Relaxed structures from a DFT study of an adatom of C on free-standing monolayer InSe

They can include metastable forms and reference structures, such as a clean host or a free molecule. Learned potentials proposed many of the starting structures, and made any amorphous part.

A slab (CIn72Se72, charge -1, net moment 1 μB), relaxed in HSE06:
145
Lattice="24.2335 0 0 -12.1167 20.9868 0 0 0 21" pbc="T T F"
Se 4.11 2.304 7.16
Se 2.004 5.89 7.223
Se -10.009 19.81 7.195
Se 8.125 2.325 7.251
Se 12.131 2.331 7.292
Se 16.151 2.331 7.328
Se 6.057 5.854 7.294
Se 10.095 5.861 7.304
Se 14.129 5.858 7.337
Se -8.053 16.307 7.319
Se -4 16.279 7.32
Se -5.988 19.785 7.258
Se -1.97 19.788 7.29
Se 0.008 2.396 7.381
Se 18.172 5.854 7.364
Se -4.031 9.275 7.405
Se -0.01 9.289 7.381
Se 4.05 9.337 7.369
Se 8.078 9.369 7.353
Se 12.104 9.373 7.352
Se 16.143 9.353 7.364
Se -6.047 12.801 7.356
Se -2.003 12.777 7.371
Se 2.036 12.806 7.368
Se 6.082 12.855 7.399
Se 10.094 12.879 7.395
Se 14.117 12.866 7.368
Se 0.033 16.29 7.351
Se 4.067 16.323 7.385
Se 12.094 16.387 7.412
Se 2.051 19.808 7.351
Se 6.092 19.85 7.443
Se 10.099 19.895 7.403
Se 8.115 16.389 7.473
Se 20.26 2.365 7.63
Se -2.027 5.687 7.587
In 4.095 0.013 8.482
In 6.064 3.474 8.477
In 10.104 3.509 8.53
In -6.021 17.48 8.548
In -3.998 20.981 8.514
In 0.143 0.012 8.578
In 12.131 0.002 8.559
In 16.155 0.023 8.63
In 14.127 3.509 8.566
In 18.119 3.535 8.635
In 2.16 3.558 8.552
In 0.042 6.946 8.641
In 3.998 6.961 8.562
In 8.062 7.01 8.564
In 12.1 7.024 8.579
In 16.146 7.014 8.608
In -6.05 10.477 8.626
In -2.011 10.451 8.648
In 2.013 10.466 8.619
In 6.054 10.506 8.63
In 10.087 10.533 8.621
In 14.124 10.53 8.612
In -8.062 13.997 8.6
In -4.02 13.964 8.602
In 0.012 13.962 8.616
In 4.039 13.988 8.636
In 12.116 14.051 8.644
In -1.996 17.471 8.573
In 2.033 17.48 8.616
In -10.048 17.555 8.557
In 20.185 6.955 8.699
In 8.085 14.035 8.673
In 6.051 17.515 8.678
In 10.131 17.619 8.702
In 8.113 20.975 8.764
In -1.863 3.379 8.949
In 8.13 -0.002 11.312
In 0.536 0.554 11.29
In 1.931 3.094 11.328
In 6.076 3.476 11.275
In 10.079 3.513 11.326
In -6.014 17.471 11.347
In -7.937 20.973 11.299
In 12.095 0.004 11.357
In 16.065 0.025 11.428
In 14.052 3.52 11.363
In 17.961 3.554 11.405
In 3.936 6.833 11.367
In 0.004 6.873 11.441
In 8.044 7.006 11.361
In 12.075 7.033 11.376
In 16.11 7.034 11.408
In -2.012 10.426 11.447
In 2.004 10.429 11.417
In 6.025 10.465 11.428
In 10.076 10.54 11.421
In 14.111 10.544 11.411
In 18.17 10.49 11.425
In 0.005 13.947 11.415
In -8.066 14.012 11.397
In -4.02 13.957 11.401
In 4.023 13.965 11.434
In 12.112 14.082 11.442
In -2.006 17.468 11.373
In 2.01 17.47 11.416
In -10.043 17.589 11.355
In 20.146 6.96 11.492
In 8.078 14.047 11.471
In 6.013 17.502 11.473
In 10.144 17.705 11.517
In 20.021 0.019 11.564
In 22.191 3.34 11.822
Se 4.167 2.286 12.579
Se 8.096 2.325 12.565
Se 12.058 2.335 12.614
Se 1.964 5.534 12.589
Se 6.046 5.787 12.579
Se 10.066 5.836 12.606
Se 14.077 5.851 12.628
Se 4.013 9.213 12.624
Se -8.047 16.348 12.612
Se -4.014 16.297 12.629
Se -5.953 19.794 12.585
Se -2.01 19.804 12.612
Se -9.92 19.872 12.609
C 23.13 0.397 12.667
Se 15.99 2.349 12.689
Se 19.858 2.371 12.712
Se 18.071 5.858 12.717
Se 0.01 9.242 12.681
Se -4.064 9.323 12.704
Se 8.071 9.324 12.656
Se 12.095 9.356 12.653
Se 16.117 9.364 12.666
Se -6.058 12.83 12.66
Se -2.013 12.783 12.669
Se 2.014 12.77 12.674
Se 6.053 12.815 12.684
Se 10.107 12.871 12.695
Se 14.133 12.877 12.664
Se -0.008 16.29 12.651
Se 4.004 16.289 12.699
Se 8.102 16.413 12.694
Se 12.171 16.436 12.666
Se 1.948 19.807 12.656
Se -2.056 5.848 12.762
Se 5.876 19.8 12.76
Se 9.836 19.932 13.081
Se 23.057 1.871 13.84

A slab (CIn72Se72, charge -1, net moment 1 μB), relaxed in HSE06:
145
Lattice="24.2335 0 0 -12.1167 20.9868 0 0 0 21" pbc="T T F"
Se 0.001 2.329 7.114
Se 4.042 2.33 7.141
Se -2.014 5.823 7.145
Se 2.025 5.826 7.146
Se 6.065 5.828 7.149
Se -4.034 9.324 7.147
Se 0.005 9.326 7.145
Se 4.046 9.326 7.148
Se 8.085 9.327 7.149
Se -6.053 12.823 7.144
Se -2.014 12.824 7.148
Se 2.025 12.825 7.145
Se 6.066 12.826 7.146
Se 10.103 12.828 7.142
Se 14.139 12.824 7.145
Se -8.073 16.323 7.133
Se -4.032 16.323 7.144
Se 0.008 16.324 7.147
Se 4.049 16.325 7.144
Se 8.083 16.327 7.114
Se 12.12 16.324 7.112
Se -10.095 19.821 7.111
Se -6.053 19.823 7.145
Se 10.12 19.809 7.072
Se 8.085 2.331 7.151
Se 12.128 2.33 7.155
Se 16.172 2.325 7.152
Se 20.212 2.311 7.152
Se 10.106 5.828 7.155
Se 14.146 5.825 7.156
Se 18.185 5.817 7.155
Se 12.124 9.325 7.151
Se 16.162 9.321 7.153
Se -2.009 19.823 7.153
Se 2.038 19.823 7.154
Se 6.087 19.819 7.152
In -2.001 3.477 8.403
In 2 3.477 8.39
In 6.053 3.49 8.399
In 10.105 3.493 8.406
In 14.158 3.488 8.406
In 18.207 3.473 8.409
In -4.027 6.986 8.4
In 0.002 6.988 8.397
In 4.039 6.99 8.401
In 8.082 6.996 8.403
In 12.127 6.995 8.406
In 16.171 6.987 8.407
In -6.052 10.493 8.4
In -2.014 10.49 8.399
In 2.025 10.493 8.397
In 6.065 10.5 8.4
In 10.104 10.506 8.399
In 14.143 10.499 8.403
In -8.077 13.999 8.392
In -4.036 13.992 8.397
In 0.008 13.992 8.398
In 4.049 13.997 8.396
In 8.088 14.022 8.39
In 12.119 14.021 8.39
In -6.063 17.488 8.392
In -2.013 17.487 8.399
In 2.036 17.487 8.4
In 6.087 17.487 8.403
In 10.105 17.505 8.423
In 14.123 17.499 8.38
In 8.147 20.949 8.425
In -8.1 20.974 8.389
In -4.039 20.982 8.402
In 0.017 20.981 8.406
In 4.078 20.976 8.408
In 12.108 20.976 8.421
In 1.975 3.444 11.189
In 18.23 3.443 11.206
In 6.045 3.487 11.197
In 10.104 3.492 11.204
In 14.163 3.485 11.205
In 22.227 3.47 11.208
In -4.028 6.984 11.199
In 0.001 6.983 11.195
In 4.033 6.984 11.199
In 8.08 6.997 11.201
In 12.128 6.997 11.204
In 16.175 6.983 11.206
In -6.055 10.496 11.199
In -2.015 10.489 11.198
In 2.025 10.493 11.196
In 6.068 10.509 11.199
In 10.103 10.514 11.197
In 14.137 10.511 11.201
In -8.086 14.006 11.191
In -4.04 13.995 11.196
In 0.008 13.993 11.198
In 4.053 14 11.195
In 8.105 14.06 11.189
In 12.097 14.062 11.189
In -6.073 17.492 11.191
In -2.017 17.489 11.198
In 2.037 17.489 11.198
In 6.091 17.495 11.208
In 14.1 17.513 11.184
In 10.062 17.748 11.237
In 8.319 20.85 11.243
In 11.877 20.893 11.235
In -8.146 20.973 11.188
In -4.051 20.981 11.201
In 0.023 20.98 11.205
In 4.116 20.97 11.206
C 10.127 19.807 12.053
Se 4.027 2.323 12.44
Se 8.077 2.33 12.45
Se 20.234 2.27 12.447
Se -2.014 5.824 12.45
Se 2.016 5.803 12.435
Se 6.06 5.824 12.449
Se 18.193 5.803 12.445
Se -4.036 9.325 12.449
Se 0.006 9.323 12.447
Se 4.047 9.326 12.445
Se 8.086 9.332 12.449
Se 16.159 9.327 12.448
Se -6.062 12.831 12.445
Se -2.016 12.826 12.446
Se 2.028 12.826 12.447
Se 6.082 12.846 12.435
Se 10.102 12.844 12.44
Se 14.121 12.85 12.435
Se -8.095 16.336 12.435
Se -4.043 16.328 12.445
Se 0.006 16.325 12.449
Se 4.049 16.325 12.45
Se 12.072 16.383 12.424
Se -10.169 19.834 12.423
Se -6.085 19.826 12.434
Se -2.015 19.822 12.447
Se 2.054 19.822 12.444
Se 6.134 19.821 12.446
Se -0.017 2.29 12.461
Se 12.129 2.33 12.454
Se 16.178 2.321 12.456
Se 10.103 5.829 12.452
Se 14.146 5.824 12.454
Se 12.12 9.333 12.45
Se 8.108 16.363 12.461
Se 10.003 19.885 13.928

A slab (CIn72Se72, charge -2), relaxed in HSE06:
145
Lattice="24.2335 0 0 -12.1167 20.9868 0 0 0 21" pbc="T T F"
Se 20.188 2.387 7.111
Se 16.144 2.311 7.222
Se -0.04 2.383 7.185
Se 14.109 5.805 7.212
Se -2.024 5.905 7.174
Se 2.016 5.852 7.237
Se 18.157 5.861 7.165
Se 12.093 9.305 7.24
Se 16.144 9.337 7.192
Se -4.037 9.385 7.188
Se 0.016 9.379 7.229
Se 14.132 12.826 7.24
Se 6.051 19.783 7.185
Se 3.986 2.273 7.347
Se 8.028 2.298 7.311
Se 12.083 2.308 7.268
Se 6.029 5.785 7.278
Se 10.062 5.79 7.259
Se 4.05 9.345 7.257
Se 8.061 9.3 7.268
Se 10.078 12.815 7.281
Se -6.065 12.86 7.25
Se -2.007 12.871 7.254
Se 2.053 12.865 7.278
Se 6.097 12.859 7.312
Se -4.053 16.35 7.294
Se 0.013 16.35 7.277
Se 4.086 16.339 7.305
Se -2.053 19.829 7.314
Se 2.022 19.828 7.293
Se -8.121 16.343 7.353
Se -10.177 19.793 7.369
Se -6.136 19.819 7.394
Se 10.086 19.82 7.399
Se 8.211 16.398 7.516
Se 12.043 16.361 7.53
In 18.201 3.506 8.409
In 22.167 3.544 8.424
In -4.057 7.035 8.42
In 16.141 6.995 8.435
In 1.939 3.506 8.501
In 10.064 3.464 8.531
In 14.136 3.472 8.479
In -0.013 7.029 8.466
In 4.023 7.004 8.508
In 8.047 6.965 8.517
In 12.098 6.966 8.482
In -2.02 10.523 8.475
In 2.033 10.522 8.507
In 6.066 10.508 8.526
In 10.084 10.482 8.514
In 14.127 10.487 8.469
In 18.162 10.507 8.456
In -4.042 14.008 8.519
In 0.019 14.018 8.521
In 16.132 13.988 8.535
In -2.018 17.489 8.545
In 2.052 17.495 8.537
In -0.002 20.972 8.546
In 4.11 20.962 8.5
In 20.11 0.084 8.557
In 5.998 3.459 8.564
In 12.11 13.948 8.562
In 4.074 14.021 8.56
In 8.117 14.013 8.613
In -6.086 17.467 8.596
In 6.095 17.543 8.584
In -4.085 20.964 8.592
In -0.045 0.11 8.654
In 14.108 17.507 8.716
In -8.208 20.937 8.661
In 10.141 17.67 8.952
In 18.189 3.518 11.207
In -2.098 3.67 11.234
In 16.146 6.976 11.231
In -4.078 7.063 11.217
In 20.655 0.098 11.345
In 1.905 3.518 11.297
In 10.063 3.452 11.331
In 14.145 3.46 11.277
In 8.042 6.945 11.315
In 12.102 6.943 11.28
In -0.012 7.049 11.267
In 4.014 7.001 11.305
In 10.084 10.441 11.314
In 14.152 10.421 11.267
In -2.015 10.519 11.276
In 2.037 10.527 11.306
In 6.054 10.482 11.326
In 18.177 10.479 11.255
In 12.168 13.831 11.341
In 16.181 13.905 11.334
In -4.024 13.991 11.32
In 0.031 14.018 11.321
In -1.991 17.485 11.344
In 2.077 17.503 11.335
In 0.044 20.968 11.344
In 4.245 20.971 11.305
In 23.574 0.246 11.413
In 5.968 3.437 11.361
In 4.089 14.027 11.361
In 8.11 13.957 11.406
In -6.054 17.434 11.393
In 6.161 17.533 11.386
In -4.092 20.95 11.389
In -10.01 17.39 11.537
In -8.323 20.873 11.483
In 10.183 17.623 11.874
Se 16.193 2.344 12.505
Se 20.168 2.485 12.527
Se 14.142 5.802 12.513
Se 1.987 5.878 12.539
Se 18.165 5.86 12.475
Se -2.073 5.985 12.511
Se 12.125 9.264 12.531
Se 16.178 9.278 12.512
Se -4.039 9.36 12.518
Se 0.004 9.375 12.536
Se 2.128 19.851 12.545
Se 6.336 19.904 12.538
Se 3.909 2.319 12.589
Se 8.033 2.316 12.607
Se 12.12 2.328 12.567
Se -0.152 2.614 12.599
Se 6.013 5.802 12.571
Se 10.081 5.796 12.558
Se 4.028 9.326 12.568
Se 8.06 9.272 12.566
Se 10.114 12.72 12.623
Se 14.205 12.677 12.591
Se -6.007 12.762 12.56
Se -1.99 12.835 12.555
Se 2.043 12.849 12.576
Se 6.053 12.778 12.617
Se -3.984 16.303 12.608
Se 0.043 16.34 12.586
Se 4.082 16.361 12.606
Se -6.129 19.784 12.62
Se -2.003 19.818 12.596
Se 12.252 16.048 12.657
Se -7.94 16.145 12.686
Se 8.017 16.22 12.719
C 12.36 20.164 13.018
Se -10.072 19.56 13.097
Se 11.09 19.119 13.889

A slab (CIn72Se72, charge -2), relaxed in HSE06:
145
Lattice="24.2335 0 0 -12.1167 20.9868 0 0 0 21" pbc="T T F"
Se 8.077 2.324 7.009
Se 12.119 2.337 6.996
Se 16.16 2.337 7
Se 20.202 2.329 7.024
Se -2.015 5.804 7.036
Se 2.017 5.784 7.039
Se 6.058 5.811 7.021
Se 10.099 5.833 7.012
Se 14.138 5.842 7.004
Se 18.176 5.833 7.017
Se -4.041 9.32 7.017
Se 0.003 9.294 7.022
Se 4.037 9.295 7.018
Se 8.085 9.323 7.014
Se 12.122 9.345 7.011
Se 16.153 9.344 7.012
Se -6.064 12.835 7.016
Se -2.013 12.804 7.003
Se 2.021 12.801 7.008
Se 6.054 12.806 7
Se 10.107 12.837 7.016
Se 14.137 12.861 7.016
Se -4.03 16.316 7.008
Se 0.003 16.308 7.003
Se 4.039 16.309 7.005
Se 8.071 16.319 7.006
Se -8.056 16.353 6.97
Se 12.094 16.354 6.971
Se -2.018 19.813 7.002
Se 2.021 19.811 6.984
Se 6.06 19.813 7.003
Se 4.032 2.265 7.119
Se -6.089 19.825 7.06
Se 10.151 19.843 7.109
Se 0.001 2.235 7.157
Se -10.127 19.889 7.162
In 14.139 3.502 8.248
In 2.021 17.482 8.249
In 0.001 20.981 8.239
In 4.042 20.981 8.241
In 2.013 3.447 8.344
In -1.996 3.462 8.313
In 6.042 3.466 8.288
In 10.086 3.488 8.256
In 18.191 3.489 8.265
In -4.026 6.984 8.274
In 0.01 6.955 8.29
In 4.03 6.954 8.281
In 8.067 6.986 8.267
In 12.116 7.011 8.258
In 16.159 7.01 8.26
In -6.057 10.511 8.266
In -2.014 10.476 8.264
In 2.021 10.467 8.266
In 6.055 10.477 8.259
In 10.099 10.513 8.265
In 14.138 10.538 8.262
In -4.034 13.991 8.256
In 0.001 13.976 8.256
In 4.042 13.976 8.255
In 8.075 13.993 8.254
In -8.078 14.068 8.26
In 12.12 14.072 8.262
In -6.067 17.491 8.281
In -2.022 17.482 8.26
In 6.066 17.483 8.262
In 10.105 17.492 8.287
In -4.062 20.969 8.262
In 8.099 20.971 8.272
In -10.099 17.493 8.353
In -8.098 20.93 8.543
In 12.136 20.928 8.676
In 14.138 3.507 11.045
In 2.022 17.48 11.048
In 0.016 20.982 11.036
In 4.025 20.981 11.037
In 2.009 3.409 11.139
In 6.034 3.439 11.08
In 22.243 3.438 11.108
In 10.091 3.494 11.054
In 18.186 3.494 11.063
In 0.011 6.948 11.091
In 4.031 6.948 11.082
In -4.027 6.989 11.072
In 8.068 6.989 11.066
In 12.118 7.019 11.055
In 16.157 7.019 11.058
In -6.064 10.53 11.064
In -2.012 10.472 11.062
In 2.022 10.464 11.065
In 6.054 10.473 11.058
In 10.108 10.535 11.063
In 14.137 10.558 11.059
In -4.028 13.978 11.053
In 0.003 13.972 11.055
In 4.041 13.972 11.054
In 8.071 13.979 11.051
In -8.102 14.133 11.063
In 12.149 14.15 11.065
In -6.037 17.475 11.09
In -2.013 17.481 11.059
In 6.059 17.481 11.063
In 10.076 17.484 11.093
In -10.075 18.078 11.14
In -4.012 20.973 11.056
In 8.05 20.974 11.063
In -8.232 20.581 11.438
In 12.26 20.615 11.626
Se 4.064 2.26 12.316
Se 8.104 2.322 12.321
Se 12.127 2.332 12.293
Se 16.144 2.331 12.296
Se 20.165 2.322 12.337
Se -2.031 5.82 12.335
Se 6.071 5.811 12.323
Se 10.109 5.835 12.304
Se 14.136 5.841 12.302
Se 18.164 5.838 12.31
Se -4.049 9.336 12.311
Se 0.002 9.306 12.319
Se 4.043 9.303 12.314
Se 8.091 9.335 12.306
Se 12.127 9.352 12.307
Se 16.147 9.354 12.307
Se -2.008 12.801 12.311
Se 2.022 12.804 12.307
Se 6.051 12.799 12.309
Se -6.077 12.864 12.294
Se 10.124 12.87 12.291
Se 14.137 12.887 12.3
Se -3.995 16.282 12.32
Se 0.014 16.304 12.303
Se 4.028 16.303 12.302
Se 8.037 16.275 12.323
Se -8.12 16.438 12.305
Se 12.178 16.462 12.3
Se -1.963 19.813 12.304
Se 2.019 19.812 12.3
Se 5.998 19.812 12.308
Se -0.02 2.322 12.397
Se 2.026 5.806 12.352
Se -5.854 19.739 12.414
Se 9.854 19.719 12.44
C -11.175 20.511 13.747
Se -9.466 20.481 14.03

A slab (CIn72Se72, charge +2), relaxed in r2SCAN+rVV10:
145
Lattice="24.0428 0 0 -12.0214 20.8217 0 0 0 21" pbc="T T F"
Se -5.917 19.611 7.512
Se 8.046 2.3 7.617
Se 19.997 2.312 7.643
Se 3.969 2.355 7.567
Se -2.022 5.818 7.643
Se -7.986 16.174 7.617
Se -3.971 16.168 7.633
Se -1.962 19.647 7.634
Se -10.073 19.677 7.567
Se -0.037 2.335 7.671
Se 12.02 2.315 7.662
Se 16.01 2.315 7.664
Se 1.99 5.808 7.666
Se 6.007 5.82 7.659
Se 10.013 5.791 7.678
Se 14.012 5.791 7.673
Se 18.014 5.795 7.666
Se -4.017 9.27 7.664
Se 0.001 9.257 7.676
Se 4.008 9.259 7.678
Se 8.014 9.257 7.692
Se 12.012 9.26 7.687
Se 16.016 9.262 7.673
Se -6.013 12.725 7.662
Se -1.989 12.715 7.658
Se 2.015 12.718 7.674
Se 6.016 12.722 7.682
Se 10.015 12.724 7.692
Se 14.016 12.725 7.678
Se 0.026 16.18 7.656
Se 4.019 16.188 7.674
Se 8.01 16.191 7.678
Se 11.988 16.18 7.659
Se 2.019 19.657 7.659
Se 6.009 19.663 7.676
Se 9.991 19.665 7.666
In -7.958 20.788 8.612
In 6.017 3.465 8.779
In -10.01 17.348 8.777
In 16.024 0.006 8.947
In 24.008 0.01 8.88
In 1.977 3.496 8.88
In 10.036 3.479 8.936
In 14.02 3.48 8.947
In 18 3.483 8.938
In 21.958 3.518 8.907
In 3.995 6.963 8.948
In 20.008 6.962 8.938
In -2.011 10.412 8.947
In 18.021 10.411 8.947
In -3.991 13.858 8.93
In 0.01 13.872 8.945
In 16.03 13.861 8.936
In -5.968 17.325 8.872
In -1.971 17.333 8.919
In 2.017 17.347 8.945
In 9.992 17.351 8.948
In -3.963 20.798 8.872
In 0.028 20.819 8.93
In 20.004 0.019 8.951
In 12.023 6.948 8.961
In 16.013 6.949 8.951
In -0.032 6.958 8.95
In 8.027 6.953 8.961
In 2.001 10.416 8.958
In 6.009 10.418 8.964
In 10.017 10.411 8.973
In 14.019 10.406 8.961
In 4.011 13.879 8.958
In 8.008 13.879 8.964
In 12.017 13.864 8.961
In 6.005 17.351 8.958
In -7.707 20.644 11.373
In 6.215 3.547 11.569
In 14.061 17.135 11.568
In 16.023 0.007 11.734
In 19.995 0.023 11.741
In 23.866 0.082 11.672
In 10.045 3.479 11.728
In 14.015 3.481 11.735
In 17.987 3.488 11.727
In 21.915 3.542 11.686
In 1.844 3.584 11.672
In 3.993 6.95 11.732
In 12.02 6.948 11.75
In -0.04 6.965 11.741
In 16.009 6.952 11.739
In 19.998 6.971 11.727
In -2.012 10.413 11.734
In 2.004 10.411 11.745
In 6.006 10.415 11.75
In 14.018 10.408 11.749
In 18.018 10.414 11.735
In -3.987 13.855 11.715
In 0.011 13.871 11.732
In 4.011 13.879 11.744
In 8.009 13.883 11.75
In 16.035 13.853 11.728
In -5.95 17.298 11.664
In -1.97 17.332 11.705
In 2.018 17.347 11.732
In 6.011 17.352 11.745
In 10.003 17.359 11.731
In -3.93 20.797 11.665
In 0.032 20.817 11.715
In 8.024 6.945 11.752
In 10.017 10.411 11.761
In 12.022 13.87 11.752
Se 3.818 2.037 12.91
Se -9.872 19.966 12.911
Se 7.989 2.278 12.979
Se 12.01 2.302 13.009
Se 16.006 2.317 13.016
Se 19.996 2.333 13.013
Se -0.1 2.372 12.972
Se 5.979 5.71 12.995
Se -2.04 5.808 13.013
Se 1.989 5.793 13.033
Se 10.009 5.771 13.025
Se 14.014 5.786 13.023
Se 18.014 5.794 13.009
Se 4.007 9.237 13.025
Se 8.003 9.243 13.033
Se -4.021 9.272 13.016
Se -0.006 9.258 13.02
Se 12.017 9.257 13.035
Se 16.021 9.263 13.023
Se -6.007 12.74 13.009
Se -1.997 12.722 13.013
Se 2.009 12.719 13.021
Se 6.014 12.723 13.03
Se 10.022 12.74 13.033
Se 14.032 12.739 13.025
Se -7.996 16.234 12.978
Se -3.988 16.182 12.982
Se 0.011 16.189 13.006
Se 4.015 16.193 13.021
Se 8.03 16.204 13.025
Se 12.07 16.259 12.995
Se -5.945 19.627 12.959
Se -1.983 19.654 12.982
Se 2.009 19.66 13.013
Se 6.005 19.669 13.021
Se 10.003 19.673 13.032
C 2.276 0.999 13.488

A slab (CIn72Se72, charge +2), relaxed in rev-vdW-DF2:
145
Lattice="24.2958 0 0 -12.1479 21.0408 0 0 0 21" pbc="T T F"
Se -5.982 19.819 7.547
Se 8.14 2.319 7.626
Se 4.017 2.382 7.557
Se -8.062 16.338 7.626
Se -4.016 16.341 7.648
Se -10.178 19.878 7.563
Se -1.987 19.854 7.647
Se 12.151 2.338 7.668
Se 16.182 2.337 7.668
Se 20.209 2.335 7.651
Se -0.039 2.36 7.665
Se 14.163 5.85 7.676
Se -2.041 5.878 7.65
Se 2.012 5.878 7.666
Se 6.074 5.887 7.665
Se 10.122 5.851 7.68
Se 18.206 5.853 7.669
Se -4.057 9.365 7.669
Se 0.001 9.357 7.68
Se 4.052 9.359 7.683
Se 8.101 9.355 7.696
Se 12.141 9.356 7.691
Se 16.188 9.357 7.677
Se -6.073 12.856 7.669
Se -2.011 12.851 7.666
Se 2.036 12.852 7.681
Se 6.08 12.855 7.689
Se 10.121 12.855 7.697
Se 14.166 12.856 7.682
Se 12.11 16.343 7.664
Se 0.024 16.351 7.666
Se 4.06 16.357 7.681
Se 8.094 16.358 7.684
Se 2.038 19.863 7.666
Se 6.07 19.867 7.68
Se 10.088 19.866 7.668
In -8.053 21.018 8.625
In 6.09 3.504 8.788
In -10.114 17.519 8.786
In 24.256 0.008 8.878
In 2 3.536 8.876
In 22.189 3.554 8.931
In -6.032 17.501 8.912
In -1.993 17.515 8.947
In -3.999 21.02 8.912
In 16.192 0.004 8.967
In 20.209 0.017 8.971
In 10.151 3.518 8.959
In 14.172 3.515 8.967
In 18.191 3.52 8.958
In -0.034 7.036 8.97
In 4.04 7.04 8.971
In 8.12 7.028 8.981
In 12.154 7.019 8.978
In 16.185 7.02 8.969
In 20.22 7.033 8.958
In -2.032 10.522 8.967
In 2.023 10.526 8.979
In 6.076 10.526 8.985
In 10.125 10.519 8.994
In 14.17 10.512 8.98
In 18.214 10.517 8.968
In -4.034 14.004 8.954
In 0.01 14.018 8.968
In 4.054 14.024 8.98
In 8.094 14.022 8.986
In 12.145 14.002 8.982
In 16.201 13.998 8.96
In 2.037 17.529 8.967
In 6.068 17.532 8.98
In 10.095 17.528 8.972
In 0.028 21.039 8.953
In -7.786 20.855 11.418
In 6.275 3.575 11.607
In 14.213 17.322 11.605
In 24.091 0.075 11.691
In 1.857 3.647 11.688
In 22.164 3.568 11.736
In -6.016 17.477 11.725
In -3.972 21.019 11.724
In 16.189 0.005 11.776
In 20.197 0.021 11.784
In 10.157 3.516 11.772
In 14.168 3.516 11.776
In 18.182 3.524 11.768
In -0.042 7.045 11.783
In 4.041 7.024 11.776
In 8.115 7.019 11.793
In 12.152 7.02 11.789
In 16.181 7.022 11.778
In 20.211 7.039 11.768
In -2.033 10.524 11.776
In 2.027 10.52 11.787
In 6.073 10.523 11.793
In 10.125 10.519 11.804
In 14.169 10.513 11.79
In 18.211 10.52 11.777
In -4.029 14.001 11.761
In 0.012 14.017 11.776
In 4.055 14.024 11.788
In 8.095 14.026 11.793
In 12.151 14.01 11.795
In 16.205 13.993 11.773
In -1.99 17.514 11.754
In 2.039 17.528 11.776
In 6.074 17.532 11.788
In 10.109 17.535 11.777
In 0.032 21.036 11.76
Se 3.834 2.076 12.946
Se 8.082 2.309 13.041
Se -0.066 2.376 13.029
Se 6.049 5.772 13.046
Se -8.083 16.396 13.041
Se -4.027 16.35 13.048
Se 12.199 16.424 13.047
Se -6.009 19.834 13.03
Se -2.001 19.86 13.046
Se -10.001 20.19 12.957
Se 12.143 2.326 13.068
Se 16.181 2.339 13.071
Se 20.213 2.356 13.07
Se 10.121 5.834 13.081
Se 14.166 5.845 13.078
Se -2.057 5.864 13.069
Se 2.008 5.862 13.088
Se 18.207 5.853 13.066
Se 4.052 9.335 13.082
Se 8.09 9.34 13.092
Se -4.06 9.365 13.072
Se -0.006 9.359 13.079
Se 12.147 9.351 13.09
Se 16.194 9.356 13.078
Se -6.067 12.869 13.068
Se -2.017 12.856 13.072
Se 2.031 12.852 13.079
Se 6.078 12.855 13.088
Se 10.129 12.871 13.092
Se 14.181 12.866 13.083
Se 0.012 16.358 13.066
Se 4.057 16.362 13.079
Se 8.113 16.37 13.084
Se 2.03 19.866 13.071
Se 6.064 19.873 13.08
Se 10.099 19.876 13.089
C 2.257 1.033 13.453
